Relaxed structures from a DFT study of one N2 molecule in organosilicate glass (SiCOH) with one methyl group to three Si (modelled as Si30C10O55H30)

They can include metastable forms, forms that only their symmetry keeps from distorting, and reference structures, such as a clean host or a free molecule. Many lattices were held, and may come from another functional. Learned potentials proposed many of the starting structures, and made any amorphous part.

A cell of the film with one added N2 (10 C, 30 H, 2 N, 55 O and 30 Si atoms), relaxed in r2SCAN+rVV10:
127
Lattice="11.9381 -0.1924 -0.2767 -0.1928 12.2302 -0.2485 -0.2786 -0.251 11.684" pbc="T T T"
Si 3.568 7.652 -0.192
C 9.137 9.711 -0.215
O 3.019 9.173 -0.082
O 5.825 3.077 0.01
O 1.301 11.128 -0.005
O 3.383 4.138 0.08
O 0.792 4.545 0.114
O 2.412 6.597 0.193
Si 4.262 2.799 0.331
Si 7.438 10.209 0.251
H 0.024 1.539 0.355
Si 2.211 5.065 0.717
O 10.344 5.061 0.698
H 9.777 9.736 0.669
O 7.749 4.67 0.834
O 4.827 7.401 0.771
O 7.428 11.633 1.06
H 1.485 2.031 1.214
C 0.593 1.404 1.278
O 6.809 9.098 1.259
Si 0.87 11.892 1.353
H 11.711 7.663 1.628
H 9.485 2.175 1.694
Si 9.132 4.618 1.686
O 11.579 10.844 1.723
O 4.159 2.464 1.938
Si 5.788 8.025 1.887
H -0.008 1.778 2.113
H 1.418 8.409 2.269
C 9.46 2.976 2.441
O 6.617 6.824 2.547
O 2.071 11.867 2.479
O 6.497 1.433 2.564
C 2.209 4.995 2.556
O 5.292 11.278 2.632
Si 6.871 -0.127 2.652
C 0.402 8.319 2.672
H 2.071 3.967 2.908
O 8.983 5.729 2.875
Si 11.678 9.755 2.931
H 10.423 2.985 2.962
H 3.158 5.364 2.962
H 1.403 5.61 2.968
O 4.864 8.709 3.031
Si 5.256 2.316 3.106
H 8.687 2.719 3.171
O 5.871 3.75 3.546
H 0.451 7.647 3.538
O 10.163 9.611 3.475
Si 7.776 6.513 3.615
Si 4.856 10.159 3.729
O 7.62 11.853 3.704
Si 2.098 11.414 4.043
O 8.333 7.876 4.255
O 3.386 10.464 4.294
O 4.6 1.654 4.43
O 0.727 10.607 4.351
Si 9.396 8.981 4.738
O 7.126 5.651 4.822
O 5.961 10.199 4.926
Si 6.262 4.309 5.014
Si 7.317 11.088 5.1
N 10.935 0.779 5.156
H 10.212 5.231 5.173
O 2.425 0.465 5.286
O 8.578 10.164 5.475
Si 3.733 1.297 5.75
O 10.482 8.347 5.731
O 7.194 3.194 5.782
O 4.882 4.614 5.821
N 10.882 0.494 6.229
C 10.151 5.527 6.225
O 7.271 -0.086 6.543
O 3.296 2.64 6.542
H 9.094 5.631 6.492
O 0.716 7.1 6.461
Si 11.057 7.086 6.56
O 4.638 0.374 6.726
H 10.565 4.711 6.829
Si 3.737 4.158 6.888
O 2.408 5.083 6.854
H 7.421 9.021 7.291
Si 7.403 3.061 7.393
Si 1.883 6.514 7.422
Si 6.054 0.386 7.509
O 3.176 7.5 7.467
O 6.382 1.914 7.943
O 8.885 2.737 7.96
O 7 4.523 7.951
O 10.949 7.491 8.139
O 5.607 6.678 8.288
C 7.633 9.372 8.304
H 2.198 9.676 8.338
H 8.496 10.04 8.256
O 4.402 4.309 8.37
O 5.796 11.637 8.536
Si 4.353 7.674 8.57
O 4.84 9.198 8.581
Si 5.755 5.138 8.768
H 1.184 11.04 8.806
O 1.221 6.415 8.915
H 7.919 8.489 8.886
Si 6.115 10.111 9.031
C 2.026 10.413 9.126
H 2.911 11.05 9.185
H 8.742 0.149 9.459
H 10.486 0.453 9.45
Si 9.165 2.531 9.578
Si -0.023 7.216 9.633
C 9.537 0.762 9.899
H 3.657 1.396 9.917
O 3.765 7.17 9.977
O 10.365 3.512 10.058
O 6.086 4.997 10.34
O 11.101 6.035 10.329
O 7.807 2.955 10.369
O 0.427 8.519 10.472
Si 1.558 9.672 10.743
O 6.173 10.13 10.652
H 9.309 10.122 10.723
H 9.564 0.547 10.972
H 2.379 0.918 11.042
C 3.443 1.149 10.963
Si 10.991 4.608 11.073
H 8.871 8.44 11.068
H 4.013 0.247 11.216
Si 6.732 3.799 11.234

A cell of the film with one added N2 (10 C, 30 H, 2 N, 55 O and 30 Si atoms), relaxed in r2SCAN+rVV10:
127
Lattice="11.9381 -0.1924 -0.2767 -0.1928 12.2302 -0.2485 -0.2786 -0.251 11.684" pbc="T T T"
C 9.153 9.722 -0.312
O 3.044 9.18 -0.17
O 5.843 3.079 -0.077
O 1.321 11.13 -0.091
O 3.403 4.15 -0.012
O 0.81 4.555 0.003
O 2.429 6.607 0.114
H 0.122 1.571 0.234
Si 4.277 2.806 0.236
Si 7.451 10.214 0.156
Si 2.224 5.07 0.623
O 10.37 5.061 0.615
H 9.794 9.749 0.571
O 7.773 4.671 0.737
O 4.853 7.404 0.672
O 7.434 11.64 0.962
C 0.64 1.42 1.185
H 1.54 2.038 1.177
O 6.83 9.104 1.169
Si 0.893 11.902 1.264
H 11.744 7.695 1.491
H 9.498 2.171 1.588
Si 9.151 4.615 1.596
O 11.589 10.871 1.635
O 4.169 2.466 1.841
Si 5.81 8.026 1.793
H -0.001 1.792 1.99
H 1.446 8.445 2.146
C 9.471 2.967 2.341
O 6.642 6.825 2.45
O 2.092 11.863 2.391
O 6.504 1.435 2.472
C 2.206 4.986 2.462
C 0.43 8.342 2.546
O 5.303 11.277 2.54
Si 6.88 -0.125 2.557
H 2.067 3.956 2.807
O 8.998 5.718 2.791
Si 11.693 9.764 2.828
H 10.429 2.97 2.873
H 3.151 5.355 2.879
H 1.395 5.596 2.87
O 4.883 8.706 2.937
Si 5.263 2.318 3.012
H 8.689 2.708 3.062
H 0.48 7.657 3.4
O 10.179 9.599 3.369
O 5.876 3.752 3.453
Si 7.792 6.51 3.525
Si 4.872 10.155 3.636
O 7.633 11.855 3.606
Si 2.114 11.406 3.954
O 8.352 7.869 4.169
O 3.402 10.457 4.204
O 4.605 1.656 4.335
O 0.74 10.604 4.257
Si 9.416 8.98 4.64
O 7.13 5.652 4.729
O 5.981 10.197 4.83
Si 6.267 4.31 4.922
Si 7.337 11.088 5.002
H 10.221 5.204 5.127
O 2.44 0.457 5.198
O 8.6 10.166 5.373
O 10.505 8.352 5.636
Si 3.746 1.293 5.657
O 7.2 3.193 5.688
O 4.888 4.611 5.731
N -0.13 2.432 5.913
C 10.139 5.543 6.165
O 7.289 -0.09 6.449
H 9.078 5.676 6.402
O 0.722 7.086 6.373
O 3.307 2.633 6.454
Si 11.067 7.094 6.475
O 4.656 0.37 6.629
Si 3.746 4.151 6.801
H 10.52 4.743 6.811
O 2.413 5.072 6.771
N -0.082 2.117 6.978
H 7.432 9.022 7.19
Si 7.413 3.059 7.298
Si 1.89 6.505 7.336
Si 6.071 0.382 7.414
O 3.183 7.492 7.377
O 6.397 1.909 7.849
O 8.896 2.738 7.865
O 7.011 4.52 7.859
O 10.969 7.512 8.052
O 5.615 6.674 8.198
C 7.642 9.364 8.207
H 2.208 9.685 8.247
H 8.508 10.029 8.166
O 4.413 4.302 8.282
O 5.811 11.631 8.44
Si 4.361 7.669 8.479
O 4.85 9.193 8.487
Si 5.766 5.134 8.677
H 1.212 11.059 8.726
O 1.227 6.411 8.83
H 7.923 8.476 8.783
Si 6.126 10.105 8.935
C 2.049 10.422 9.039
H 2.94 11.05 9.095
H 10.525 0.481 9.336
H 8.785 0.149 9.383
Si 9.182 2.539 9.482
Si -0.008 7.227 9.546
C 9.58 0.776 9.803
H 3.673 1.411 9.816
O 3.772 7.168 9.886
O 10.37 3.536 9.958
O 6.105 4.996 10.247
O 11.108 6.055 10.245
O 7.82 2.948 10.274
O 0.453 8.525 10.386
O 6.186 10.126 10.557
H 9.321 10.134 10.625
Si 1.583 9.679 10.655
H 9.636 0.565 10.876
H 2.388 0.939 10.936
C 3.454 1.163 10.861
Si 11.005 4.621 10.98
H 8.888 8.452 10.971
H 4.018 0.257 11.113
Si 6.751 3.798 11.141
Si 3.308 7.405 11.404

A cell of the film with one added N2 (10 C, 30 H, 2 N, 55 O and 30 Si atoms), relaxed in r2SCAN+rVV10:
127
Lattice="11.9381 -0.1924 -0.2767 -0.1928 12.2302 -0.2485 -0.2786 -0.251 11.684" pbc="T T T"
Si 3.566 7.631 -0.139
C 9.129 9.676 -0.147
O 3.01 9.147 -0.003
O 3.348 4.074 0.134
O 0.78 4.53 0.146
O 1.278 11.089 0.066
O 5.829 3.131 0.173
O 2.419 6.56 0.225
H 0.136 1.536 0.294
Si 7.428 10.182 0.31
Si 4.271 2.777 0.436
H 9.76 9.692 0.743
Si 2.199 5.035 0.76
O 10.387 5.12 0.799
O 4.825 7.373 0.823
O 7.791 4.742 0.853
O 7.417 11.611 1.11
C 0.626 1.412 1.263
H 1.533 2.021 1.256
O 6.798 9.077 1.323
Si 0.857 11.9 1.399
H 9.48 2.213 1.691
Si 9.147 4.658 1.743
H 11.698 7.704 1.65
O 11.543 10.9 1.79
Si 5.773 8.005 1.947
H -0.031 1.82 2.037
O 4.14 2.462 2.045
H 1.402 8.476 2.269
C 9.444 2.993 2.46
O 2.055 11.873 2.529
O 6.487 1.413 2.61
C 2.186 4.987 2.6
O 6.597 6.807 2.621
Si 6.858 -0.147 2.7
C 0.394 8.366 2.687
O 5.277 11.261 2.677
H 10.394 2.98 3.005
H 2.023 3.969 2.967
H 3.141 5.341 3.006
H 1.392 5.627 2.996
O 8.98 5.742 2.951
Si 11.655 9.785 2.977
O 4.838 8.695 3.08
Si 5.264 2.301 3.186
H 8.65 2.723 3.163
H 0.467 7.689 3.547
O 10.145 9.615 3.526
O 5.899 3.73 3.614
Si 7.765 6.516 3.686
Si 4.837 10.145 3.777
O 7.604 11.835 3.753
Si 2.085 11.417 4.092
O 8.308 7.889 4.314
O 3.368 10.46 4.34
O 0.709 10.621 4.402
O 4.635 1.632 4.52
Si 9.383 8.986 4.793
O 7.13 5.648 4.896
O 5.945 10.184 4.972
Si 6.278 4.298 5.082
H 10.199 5.216 5.232
Si 7.299 11.078 5.152
O 2.424 0.468 5.332
O 8.565 10.165 5.537
Si 3.732 1.285 5.818
O 10.472 8.341 5.776
O 7.212 3.19 5.856
O 4.891 4.599 5.877
C 10.147 5.52 6.283
O 0.711 7.098 6.499
O 7.241 -0.095 6.59
O 3.289 2.637 6.593
H 9.093 5.622 6.559
Si 11.052 7.082 6.602
O 4.607 0.357 6.817
Si 3.735 4.154 6.933
H 10.572 4.71 6.887
O 2.414 5.088 6.878
H 7.435 9.013 7.35
Si 7.397 3.05 7.468
Si 1.879 6.51 7.457
O 3.167 7.502 7.514
Si 6.038 0.374 7.574
O 6.366 1.904 7.999
O 6.99 4.51 8.028
O 8.87 2.719 8.056
O 10.953 7.493 8.181
O 5.595 6.669 8.336
H 8.505 10.024 8.328
N 0.516 3.029 8.375
O 4.383 4.303 8.423
C 7.639 9.358 8.366
H 2.207 9.688 8.406
Si 4.346 7.672 8.615
O 4.844 9.193 8.619
O 5.808 11.627 8.604
Si 5.736 5.131 8.825
N 0.978 2.183 8.928
O 1.216 6.396 8.95
H 7.919 8.472 8.946
H 1.218 11.062 8.902
Si 6.118 10.096 9.086
C 2.046 10.411 9.21
H 2.941 11.032 9.286
H 10.438 0.435 9.54
H 8.693 0.138 9.599
Si 9.12 2.519 9.679
Si -0.023 7.202 9.671
C 9.502 0.753 10.009
H 3.776 1.32 10.033
O 3.76 7.178 10.026
O 10.296 3.511 10.184
O 7.743 2.931 10.439
O 6.051 4.999 10.4
O 11.092 6.022 10.359
O 0.436 8.495 10.518
O 6.166 10.098 10.709
Si 1.559 9.649 10.811
H 9.312 10.088 10.799
H 9.56 0.549 11.084
H 2.501 0.801 11.138
C 3.553 1.084 11.08
Si 10.979 4.619 11.145
H 8.858 8.407 11.132
Si 6.717 3.826 11.312
H 4.165 0.219 11.364

A cell of the film (10 C, 30 H, 55 O and 30 Si atoms), relaxed in r2SCAN+rVV10:
125
Lattice="11.9381 -0.1924 -0.2767 -0.1928 12.2302 -0.2485 -0.2786 -0.251 11.684" pbc="T T T"
Si 3.567 7.655 -0.201
C 9.134 9.716 -0.227
O 3.016 9.175 -0.085
O 5.822 3.089 0.016
O 1.296 11.126 -0.012
O 3.372 4.132 0.068
O 0.786 4.553 0.116
O 2.414 6.598 0.183
Si 7.434 10.212 0.239
H 0.024 1.536 0.332
Si 4.259 2.8 0.329
Si 2.21 5.068 0.711
O 10.342 5.077 0.697
H 9.772 9.737 0.659
O 7.747 4.686 0.827
O 4.83 7.405 0.756
O 7.419 11.639 1.044
H 1.494 2.028 1.175
C 0.598 1.409 1.253
O 6.81 9.102 1.251
Si 0.867 11.897 1.343
H 11.728 7.682 1.593
H 9.482 2.187 1.683
Si 9.128 4.632 1.681
O 11.571 10.857 1.715
O 4.152 2.47 1.936
Si 5.787 8.029 1.876
H 0.004 1.802 2.085
H 1.43 8.428 2.258
C 9.455 2.987 2.431
O 6.613 6.828 2.539
O 2.066 11.873 2.47
Si 6.864 -0.123 2.638
O 6.491 1.437 2.551
C 2.22 5.002 2.55
C 0.41 8.332 2.649
O 5.286 11.282 2.618
H 2.073 3.978 2.907
H 3.177 5.362 2.947
O 8.978 5.737 2.874
Si 11.675 9.76 2.917
H 10.417 2.998 2.956
H 1.425 5.629 2.965
O 4.859 8.713 3.017
Si 5.252 2.32 3.101
H 8.68 2.729 3.159
O 5.87 3.752 3.541
H 0.45 7.653 3.509
O 10.161 9.601 3.458
Si 7.768 6.52 3.611
Si 4.853 10.162 3.716
O 7.616 11.857 3.688
Si 2.094 11.416 4.033
O 8.321 7.884 4.252
O 3.383 10.466 4.282
O 0.723 10.61 4.339
O 4.6 1.656 4.425
Si 9.393 8.985 4.726
O 7.117 5.657 4.817
O 5.961 10.203 4.91
Si 6.258 4.313 5.009
Si 7.317 11.094 5.085
H 10.201 5.234 5.163
O 2.424 0.467 5.276
O 8.58 10.173 5.46
Si 3.731 1.298 5.743
O 10.476 8.347 5.721
O 7.193 3.2 5.778
O 4.877 4.614 5.815
C 10.142 5.529 6.216
O 0.709 7.099 6.45
O 7.267 -0.083 6.529
O 3.293 2.64 6.536
H 9.086 5.634 6.484
Si 11.051 7.087 6.549
O 4.634 0.374 6.72
H 10.556 4.712 6.818
O 2.403 5.084 6.843
Si 3.732 4.158 6.881
H 7.42 9.026 7.275
Si 7.4 3.065 7.389
Si 1.877 6.515 7.41
Si 6.052 0.387 7.499
O 3.169 7.502 7.455
O 6.38 1.914 7.935
O 8.88 2.743 7.963
O 6.994 4.524 7.951
O 10.946 7.493 8.129
H 8.495 10.036 8.248
O 5.6 6.68 8.28
C 7.63 9.37 8.291
H 2.2 9.683 8.332
O 4.393 4.31 8.364
O 5.798 11.638 8.526
Si 4.347 7.677 8.557
O 4.837 9.201 8.564
Si 5.746 5.141 8.762
H 1.195 11.052 8.805
O 1.216 6.415 8.904
H 7.912 8.484 8.868
Si 6.113 10.11 9.018
C 2.032 10.417 9.123
H 2.921 11.048 9.188
H 8.719 0.158 9.469
H 10.466 0.451 9.455
Si 9.155 2.538 9.581
Si -0.026 7.218 9.622
C 9.519 0.767 9.904
H 3.692 1.38 9.919
O 3.757 7.179 9.965
O 10.358 3.513 10.065
O 6.075 5.005 10.335
O 11.098 6.038 10.319
O 7.796 2.964 10.367
O 0.427 8.519 10.461
O 6.169 10.126 10.639
Si 1.558 9.673 10.736
H 9.308 10.131 10.715
H 9.549 0.554 10.977
H 2.391 0.914 11.023
C 3.457 1.142 10.963
Si 10.987 4.616 11.072
H 8.868 8.448 11.052
H 4.02 0.241 11.235
Si 6.725 3.811 11.232

A cell of the film with one added N2 (10 C, 30 H, 2 N, 55 O and 30 Si atoms), relaxed in r2SCAN+rVV10:
127
Lattice="12.0068 0.1741 -0.2064 0.1736 11.9403 -0.0098 -0.2065 -0.0116 12.2432" pbc="T T T"
O 8.919 1.996 -0.013
C 11.207 0.31 0.085
H 2.859 0.484 0.062
H 2.76 9.436 0.074
O 6.74 3.478 0.249
O 8.796 8.696 0.15
O 8.692 11.326 0.227
H 11.86 1.154 0.326
O 6.489 9.977 0.346
Si 8.335 3.436 0.439
Si 3.097 4.938 0.501
H 11.79 11.349 0.542
Si 9.49 0.621 0.639
Si 8.04 9.967 0.804
Si 5.042 9.525 0.918
O 3.551 6.249 1.32
O 2.46 3.883 1.552
O 5.304 8.126 1.71
O 8.692 3.725 1.975
O 4.58 10.614 2.047
O 9.408 0.76 2.265
H 1.639 0.932 2.298
O 4.375 2.264 2.321
Si 4.534 6.901 2.409
O 8.213 9.868 2.413
O 6.812 1.241 2.751
Si 2.942 2.939 2.775
O 5.643 5.829 2.905
H 11.609 8.969 2.977
C 1.675 1.656 3.119
H 0.675 2.084 3.237
Si 8.302 1.026 3.406
Si 5.38 1.609 3.409
H 11.295 4.14 3.366
Si 8.876 3.849 3.579
H 0.54 10.257 3.55
Si 4.798 10.709 3.648
H 10.479 5.675 3.652
O 3.67 7.42 3.673
C 11.789 9.74 3.733
C 10.497 4.618 3.943
Si 7.82 10.18 3.95
H 10.863 10.306 3.872
H 1.921 1.113 4.037
O 4.642 0.321 4.052
O 3.278 3.819 4.128
O 6.212 10.054 4.104
O 8.726 2.347 4.221
O 7.655 4.697 4.192
Si 6.398 5.664 4.332
O 8.366 11.659 4.35
O 3.595 9.962 4.418
O 5.558 2.63 4.654
O 6.947 7.085 4.824
H 11.088 2.105 4.902
Si 3.381 8.423 4.906
H 10.76 4.571 5.002
O 8.498 9.15 4.991
H 11.825 0.503 5.064
Si 4.483 3.711 5.226
O 5.304 5.094 5.396
O 1.866 8.249 5.392
Si 0.357 8.831 5.52
C 11.231 1.264 5.58
O 11.455 7.726 5.75
H 10.251 0.833 5.802
Si 7.837 7.941 5.853
O 4.387 8.115 6.117
O 9.025 7.086 6.527
O 3.914 3.274 6.665
O 0.322 9.974 6.69
Si 10.592 7.04 6.921
O 1.534 2.233 6.98
O 6.855 8.483 7.005
O 3.639 0.647 7.066
O 11.011 5.483 7.136
Si 0.076 1.589 7.32
Si 3.077 2.134 7.437
Si 5.278 8.663 7.357
N 7.768 0.873 7.474
O 5.06 10.274 7.537
N 6.758 1.257 7.736
O 11.267 2.922 7.933
Si 3.933 11.298 8.04
O 2.517 10.504 8.06
Si 0.904 10.614 8.056
O 0.288 0.232 8.236
O 10.834 7.871 8.291
Si 11.152 4.461 8.399
H 4.852 6.636 8.607
H 8.292 9.342 8.672
C 4.784 7.703 8.84
O 3.21 2.33 9.04
H 5.297 4.334 9.024
H 3.739 7.92 9.088
O 9.84 4.659 9.347
O 0.356 9.745 9.307
H 6.924 3.786 9.44
O 0.454 4.733 9.473
Si 11.657 8.534 9.524
O 4.282 11.85 9.53
H 5.401 7.901 9.72
C 8.059 9.537 9.72
C 6.049 4.327 9.819
H 6.977 9.453 9.849
H 8.328 10.575 9.945
H 6.359 5.358 10.02
O 0.753 7.278 10.239
Si 3.673 1.322 10.256
O 8.834 6.852 10.506
Si 9.631 5.465 10.75
Si 0.54 5.744 10.749
O 10.602 8.828 10.707
Si 9.015 8.442 10.838
H 1.483 0.473 10.968
O 4.951 1.977 11.001
H 3.637 10.131 11.102
H 11.201 12.091 11.233
Si 5.401 3.509 11.332
O 11.122 5.801 11.327
C 2.297 1.036 11.435
H 3.616 8.38 11.375
O 1.747 5.346 11.701
H 1.889 1.987 11.794
O 8.815 4.564 11.778
O 4.117 4.306 11.927
C 3.55 9.354 11.867

A cell of the film with one added N2 (10 C, 30 H, 2 N, 55 O and 30 Si atoms), relaxed in r2SCAN+rVV10:
127
Lattice="12.0068 0.1741 -0.2064 0.1736 11.9403 -0.0098 -0.2065 -0.0116 12.2432" pbc="T T T"
H 2.798 0.507 0.044
O 8.91 1.977 -0.043
C 11.204 0.299 0.051
O 8.771 8.678 0.141
H 2.748 9.405 0.071
O 8.691 11.306 0.202
H 11.85 1.149 0.292
O 6.745 3.473 0.262
O 6.476 9.987 0.35
Si 8.345 3.425 0.411
Si 3.083 4.956 0.515
H 11.794 11.342 0.51
Si 9.487 0.604 0.607
Si 8.03 9.958 0.795
Si 5.027 9.531 0.914
O 3.506 6.27 1.344
O 2.449 3.887 1.554
O 5.292 8.127 1.695
O 8.747 3.727 1.934
O 4.557 10.61 2.049
O 9.409 0.738 2.233
H 1.626 0.941 2.3
O 4.372 2.268 2.304
Si 4.515 6.918 2.413
O 8.212 9.865 2.404
O 6.815 1.24 2.719
Si 2.943 2.942 2.771
O 5.62 5.84 2.899
H 11.61 9.016 2.977
C 1.677 1.66 3.125
H 0.681 2.092 3.26
Si 8.306 1.021 3.372
Si 5.388 1.616 3.384
H 11.315 4.159 3.408
Si 8.889 3.851 3.541
H 0.54 10.302 3.559
Si 4.795 10.718 3.646
H 10.477 5.689 3.658
O 3.669 7.453 3.68
C 11.789 9.783 3.738
Si 7.817 10.182 3.94
H 10.862 10.348 3.878
O 4.652 0.333 4.037
H 1.934 1.11 4.037
C 10.492 4.633 3.952
O 3.289 3.821 4.123
O 7.645 4.685 4.126
O 6.209 10.056 4.09
O 8.742 2.345 4.171
Si 6.403 5.663 4.309
O 8.363 11.665 4.331
O 3.595 9.989 4.438
O 5.576 2.637 4.626
O 6.969 7.074 4.807
H 11.067 2.129 4.919
Si 3.376 8.447 4.916
H 11.803 0.523 5.047
H 10.713 4.59 5.021
O 8.491 9.158 4.989
Si 4.501 3.71 5.211
O 5.325 5.091 5.389
O 1.858 8.273 5.393
Si 0.353 8.863 5.521
C 11.223 1.28 5.584
O 11.445 7.76 5.739
H 10.245 0.849 5.817
Si 7.838 7.939 5.845
O 4.375 8.126 6.128
O 9.03 7.096 6.528
O 3.943 3.263 6.652
O 0.324 9.998 6.697
O 1.565 2.203 6.94
Si 10.598 7.061 6.914
N 8.115 2.933 7.03
O 6.848 8.468 6.995
O 3.691 0.641 7.08
O 11.037 5.508 7.117
Si 0.098 1.597 7.31
N 7.46 2.084 7.327
Si 3.103 2.124 7.423
Si 5.277 8.648 7.371
O 5.066 10.253 7.589
O 11.316 2.948 7.918
O 2.521 10.522 8.072
Si 0.908 10.631 8.065
Si 3.948 11.298 8.067
O 0.294 0.25 8.242
O 10.844 7.885 8.287
Si 11.175 4.485 8.378
H 4.854 6.597 8.58
H 8.252 9.322 8.665
C 4.788 7.659 8.835
O 3.209 2.341 9.025
H 5.308 4.341 9.04
H 3.744 7.872 9.09
O 9.856 4.671 9.316
O 0.351 9.763 9.316
H 6.936 3.818 9.49
O 0.468 4.765 9.462
Si 11.65 8.551 9.529
O 4.276 11.867 9.555
H 5.407 7.838 9.718
C 8.029 9.523 9.714
C 6.048 4.35 9.847
H 6.949 9.434 9.854
H 8.292 10.564 9.929
H 6.343 5.385 10.044
Si 3.655 1.346 10.259
O 0.745 7.301 10.258
O 8.833 6.848 10.489
Si 9.632 5.462 10.724
Si 0.538 5.76 10.749
O 10.582 8.842 10.701
Si 8.998 8.438 10.828
H 1.444 0.527 10.932
O 4.92 2.008 11.017
H 3.603 10.166 11.118
H 11.199 12.079 11.199
O 11.117 5.798 11.319
H 3.63 8.408 11.34
C 2.259 1.072 11.417
Si 5.394 3.53 11.357
O 8.807 4.542 11.726
O 1.743 5.353 11.701
H 1.86 2.026 11.778
C 3.538 9.365 11.86
O 4.127 4.346 11.962

A cell of the film with one added N2 (10 C, 30 H, 2 N, 55 O and 30 Si atoms), relaxed in r2SCAN+rVV10:
127
Lattice="12.0068 0.1741 -0.2064 0.1736 11.9403 -0.0098 -0.2065 -0.0116 12.2432" pbc="T T T"
O 8.927 1.933 0.012
H 2.819 9.394 0.025
C 11.264 0.319 0.145
H 2.901 0.48 0.068
O 6.781 3.469 0.237
O 8.821 8.634 0.212
O 8.783 11.258 0.268
H 11.89 1.186 0.371
Si 8.372 3.389 0.447
O 6.544 9.974 0.368
Si 3.141 4.947 0.46
H 11.875 11.378 0.618
Si 9.534 0.585 0.684
Si 5.082 9.532 0.909
Si 8.085 9.926 0.852
O 3.594 6.274 1.252
O 2.495 3.918 1.532
N 0.846 7.774 1.476
O 5.33 8.144 1.725
O 8.719 3.685 1.984
O 4.599 10.635 2.014
N 0.447 6.919 2.065
O 9.423 0.737 2.306
H 1.664 0.95 2.264
O 4.393 2.286 2.304
Si 4.537 6.912 2.384
O 8.23 9.837 2.464
O 6.822 1.24 2.751
Si 2.959 2.962 2.753
O 5.621 5.826 2.897
C 1.683 1.683 3.078
H 11.103 9.123 3.147
H 0.682 2.113 3.169
Si 8.302 1.021 3.428
Si 5.386 1.618 3.395
H 11.295 4.174 3.379
H 0.336 10.216 3.46
Si 8.88 3.838 3.587
O 3.627 7.425 3.619
Si 4.788 10.724 3.619
H 10.454 5.687 3.69
C 11.573 9.848 3.816
O 4.627 0.335 4.026
H 1.909 1.149 4.007
C 10.487 4.626 3.964
Si 7.802 10.179 3.986
O 3.283 3.824 4.121
O 6.19 10.064 4.101
H 10.809 10.571 4.115
O 8.728 2.342 4.243
O 7.64 4.685 4.164
Si 6.391 5.659 4.315
O 3.567 9.977 4.358
O 8.345 11.661 4.378
O 5.562 2.633 4.644
O 6.954 7.08 4.792
Si 3.316 8.441 4.837
H 11.122 2.105 4.883
H 11.881 0.514 5.045
H 10.75 4.567 5.022
O 8.449 9.168 5.064
Si 4.487 3.711 5.219
O 1.778 8.294 5.258
O 5.305 5.097 5.392
Si 0.283 8.87 5.512
C 11.267 1.262 5.557
H 10.289 0.815 5.761
O 11.413 7.75 5.76
Si 7.794 7.922 5.874
O 4.287 8.121 6.074
O 8.99 7.083 6.555
O 3.924 3.263 6.658
O 0.329 9.975 6.715
Si 10.562 7.053 6.932
O 1.558 2.204 6.981
O 6.765 8.393 7.014
O 3.677 0.632 7.077
O 10.999 5.499 7.128
Si 0.087 1.586 7.311
Si 5.186 8.607 7.336
Si 3.101 2.117 7.437
O 5.021 10.218 7.551
O 11.281 2.935 7.898
O 2.5 10.53 8.105
Si 0.888 10.623 8.083
Si 3.937 11.283 8.058
O 0.261 0.239 8.247
O 10.81 7.877 8.305
Si 11.166 4.468 8.378
H 4.683 6.556 8.514
H 8.235 9.24 8.73
C 4.654 7.616 8.785
O 3.236 2.32 9.039
H 5.335 4.328 9.012
H 3.62 7.862 9.053
O 9.868 4.645 9.347
O 0.326 9.755 9.329
H 6.961 3.762 9.411
O 0.479 4.742 9.434
Si 11.639 8.534 9.537
O 4.314 11.842 9.537
H 5.286 7.759 9.665
C 6.096 4.313 9.799
C 7.994 9.431 9.777
H 6.921 9.271 9.911
H 6.418 5.342 9.992
H 8.189 10.488 9.989
O 0.752 7.283 10.227
Si 3.706 1.317 10.258
O 8.856 6.798 10.56
Si 0.573 5.739 10.719
O 10.59 8.808 10.73
Si 9.676 5.421 10.766
Si 9.014 8.389 10.889
H 1.516 0.479 10.982
O 4.993 1.97 10.986
H 3.7 10.133 11.081
Si 5.448 3.501 11.316
O 11.173 5.767 11.323
H 3.716 8.378 11.334
H 11.262 12.081 11.296
C 2.336 1.036 11.445
O 1.801 5.343 11.645
H 1.935 1.989 11.809
O 8.894 4.491 11.79
C 3.618 9.345 11.834
O 4.162 4.297 11.905
